Relaxed structures from a DFT study of gaseous In(CH2tBu)Cl2; name: dichloro(neopentyl)indium

They can include metastable forms and fragments. An ion may have rearranged or come apart. Learned potentials proposed many of the starting structures.

The neutral form of In(CH2tBu)Cl2 (5 C, 2 Cl, 11 H and 1 In atoms, singlet), relaxed in ωB97X-D3(BJ):
19
pbc="F F F"
In 0.509 1.488 -2.071
C 0.747 0.607 1.241
C -0.064 -0.35 0.356
C -1.528 0.109 0.305
C 0.004 -1.77 0.945
C 0.526 -0.382 -1.064
H 0.683 1.647 0.878
H 1.81 0.314 1.269
H 0.369 0.601 2.276
H -1.983 0.084 1.308
H -2.126 -0.545 -0.352
H -1.615 1.145 -0.064
H -0.571 -2.482 0.33
H -0.409 -1.792 1.966
H 1.046 -2.129 0.993
H 1.575 -0.72 -1.055
H -0.025 -1.084 -1.712
Cl -0.248 3.542 -1.309
Cl 1.299 1.717 -4.24

The cation of In(CH2tBu)Cl2 (5 C, 2 Cl, 11 H and 1 In atoms, charge +1, doublet), relaxed in ωB97X-D3(BJ):
19
pbc="F F F"
In 2.116 0.627 1.308
C -0.712 0.325 1.143
C -0.315 -0.112 -0.283
C -1.406 0.402 -1.277
C -0.193 -1.637 -0.372
C 0.933 0.581 -0.752
H -1.715 -0.047 1.397
H -0.717 1.419 1.271
H -0.064 -0.145 1.922
H -1.143 0.163 -2.318
H -2.348 -0.114 -1.033
H -1.564 1.487 -1.186
H -1.144 -2.109 -0.084
H 0.043 -1.953 -1.399
H 0.59 -2.028 0.296
H 0.92 1.679 -0.831
H 1.6 0.067 -1.458
Cl 2.089 2.778 1.957
Cl 3.033 -1.384 1.697

The anion of In(CH2tBu)Cl2 (5 C, 2 Cl, 11 H and 1 In atoms, charge -1, doublet), relaxed in ωB97X-D3(BJ):
19
pbc="F F F"
In -2.403 -1.483 0.34
C 1.014 -0.945 0.125
C 0.236 0.374 -0.004
C 1.075 1.509 0.618
C 0.007 0.689 -1.491
C -1.113 0.276 0.729
H 1.12 -1.237 1.183
H 2.024 -0.851 -0.314
H 0.494 -1.765 -0.393
H 0.537 2.471 0.561
H 2.043 1.627 0.097
H 1.284 1.302 1.682
H -0.533 1.646 -1.607
H -0.586 -0.103 -1.972
H 0.968 0.774 -2.029
H -1.707 1.191 0.555
H -0.947 0.2 1.819
Cl -1.938 -2.519 -1.856
Cl -1.574 -3.156 1.958

The neutral form of In(CH2tBu)Cl (5 C, 1 Cl, 11 H and 1 In atoms, doublet), relaxed in ωB97X-D3(BJ):
18
pbc="F F F"
In -0.504 -0.05 -2.812
C 0.035 -1.641 0.308
C 0.135 -0.11 0.246
C -1.27 0.503 0.351
C 0.991 0.388 1.427
C 0.808 0.325 -1.063
H -0.582 -2.037 -0.517
H -0.424 -1.968 1.255
H 1.031 -2.107 0.234
H -1.952 0.093 -0.416
H -1.243 1.596 0.217
H -1.725 0.286 1.331
H 2.013 -0.019 1.372
H 0.551 0.077 2.389
H 1.062 1.488 1.425
H 0.959 1.416 -1.107
H 1.772 -0.181 -1.223
Cl -1.657 1.941 -3.418

The cation of In(CH2tBu)Cl (5 C, 1 Cl, 11 H and 1 In atoms, charge +1, singlet), relaxed in ωB97X-D3(BJ):
18
pbc="F F F"
In 1.179 1.374 -1.916
C 1.169 -0.201 0.921
C -0.206 -0.093 0.248
C -1.32 -0.175 1.309
C -0.377 -1.22 -0.78
C -0.337 1.273 -0.45
H 1.998 -0.185 0.179
H 1.34 0.617 1.638
H 1.273 -1.153 1.463
H -1.22 0.627 2.055
H -1.265 -1.139 1.838
H -2.316 -0.098 0.848
H -0.335 -2.208 -0.298
H 0.44 -1.22 -1.537
H -1.336 -1.144 -1.316
H -1.295 1.405 -0.977
H -0.182 2.128 0.227
Cl 2.789 1.412 -3.45

The anion of In(CH2tBu)Cl (5 C, 1 Cl, 11 H and 1 In atoms, charge -1, singlet), relaxed in ωB97X-D3(BJ):
18
pbc="F F F"
In 2.614 -1.056 1.022
C -0.865 -0.194 1.359
C -0.263 0.163 -0.01
C -1.399 0.181 -1.054
C 0.351 1.571 0.068
C 0.828 -0.856 -0.378
H -0.088 -0.181 2.142
H -1.299 -1.209 1.338
H -1.662 0.513 1.653
H -1.867 -0.815 -1.132
H -2.189 0.913 -0.797
H -1.002 0.44 -2.05
H -0.409 2.335 0.317
H 1.141 1.61 0.836
H 0.81 1.847 -0.897
H 1.246 -0.625 -1.378
H 0.39 -1.87 -0.466
Cl 3.664 -2.768 -0.575
